Relaxed structures: Fm-3m Au(111) on R-3 SbI3(0001)

7 cells of Au(111) on 1 of SbI3(0001), with [3-1-2] along [1-210]; the film is strained by −3.4% and −3.4% in the plane and +4.5% along its normal. The learned potential PET-MAD placed the film on the substrate, for up to three pairs of terminations. DFT then relaxed up to 6 Å on each side of the interface, with the rest of the substrate held and the rest of the film rigid, and the same atoms of each slab alone.

The interface (Au35I18Sb6), relaxed in r2SCAN+rVV10:
59
Lattice="7.4315 0 0 -3.7157 6.4359 0 0 0 44.8" pbc="T T F"
I 1.218 2.159 7.112
I -2.451 4.308 7.11
I 1.245 6.409 7.112
Sb 0.005 0.001 8.892
Sb 0.004 4.295 8.853
I -1.205 2.13 10.637
I 2.479 4.321 10.635
I -1.262 6.42 10.641
I 4.919 0.023 13.976
I 1.276 2.164 13.976
I 4.952 4.249 13.976
Sb 3.716 2.145 15.719
Sb 0 4.291 15.78
I -1.237 2.187 17.523
I 2.44 4.271 17.523
I -1.203 6.413 17.523
I 4.932 4.291 20.85
I 4.983 0.004 20.852
I 1.241 2.117 20.86
Sb 3.725 2.136 22.639
Sb 3.716 6.426 22.608
I 2.476 0.018 24.419
I 6.168 2.098 24.436
I 2.532 4.266 24.432
Au 5.098 0.775 27.626
Au 0.325 1.705 27.617
Au 2.978 2.619 27.626
Au -1.806 3.54 27.611
Au 0.849 4.455 27.602
Au 3.505 5.383 27.618
Au -1.27 6.295 27.592
Au 0.844 0.125 30.128
Au 3.494 1.042 30.132
Au 6.15 1.964 30.144
Au 1.372 2.885 30.138
Au 4.029 3.801 30.138
Au -0.75 4.724 30.131
Au 1.905 5.64 30.137
Au 6.668 0.363 32.594
Au 1.891 1.283 32.594
Au 4.545 2.202 32.594
Au -0.233 3.121 32.594
Au 2.422 4.041 32.594
Au -2.356 4.96 32.594
Au 0.298 5.88 32.594
Au 5.082 0.667 35.086
Au 0.305 1.587 35.086
Au 2.959 2.506 35.086
Au -1.818 3.426 35.086
Au 0.836 4.345 35.086
Au 3.49 5.264 35.086
Au -1.288 6.184 35.086
Au 0.837 0.056 37.641
Au 3.491 0.976 37.641
Au 6.145 1.895 37.641
Au 1.367 2.815 37.641
Au 4.021 3.734 37.641
Au -0.756 4.653 37.641
Au 1.898 5.573 37.641

The strained slab of Fm-3m Au(111) alone (Au35), relaxed in r2SCAN+rVV10:
35
Lattice="7.4315 0 0 -3.7157 6.4359 0 0 0 24" pbc="T T F"
Au 5.098 0.764 6.996
Au 0.321 1.683 6.997
Au 2.975 2.603 6.999
Au -1.803 3.522 6.997
Au 0.851 4.442 6.998
Au 3.506 5.361 6.997
Au -1.272 6.28 6.998
Au 0.854 0.164 9.538
Au 3.508 1.083 9.537
Au 6.162 2.003 9.538
Au 1.385 2.922 9.538
Au 4.039 3.841 9.538
Au -0.738 4.761 9.538
Au 1.916 5.68 9.536
Au 6.692 0.472 12.006
Au 1.914 1.392 12.006
Au 4.568 2.311 12.006
Au -0.209 3.23 12.006
Au 2.445 4.15 12.006
Au -2.332 5.069 12.006
Au 0.322 5.989 12.006
Au 5.106 0.776 14.498
Au 0.328 1.696 14.498
Au 2.983 2.615 14.498
Au -1.795 3.535 14.498
Au 0.859 4.454 14.498
Au 3.513 5.373 14.498
Au -1.264 6.293 14.498
Au 0.86 0.165 17.053
Au 3.514 1.085 17.053
Au 6.168 2.004 17.053
Au 1.391 2.924 17.053
Au 4.045 3.843 17.053
Au -0.732 4.762 17.053
Au 1.922 5.682 17.053
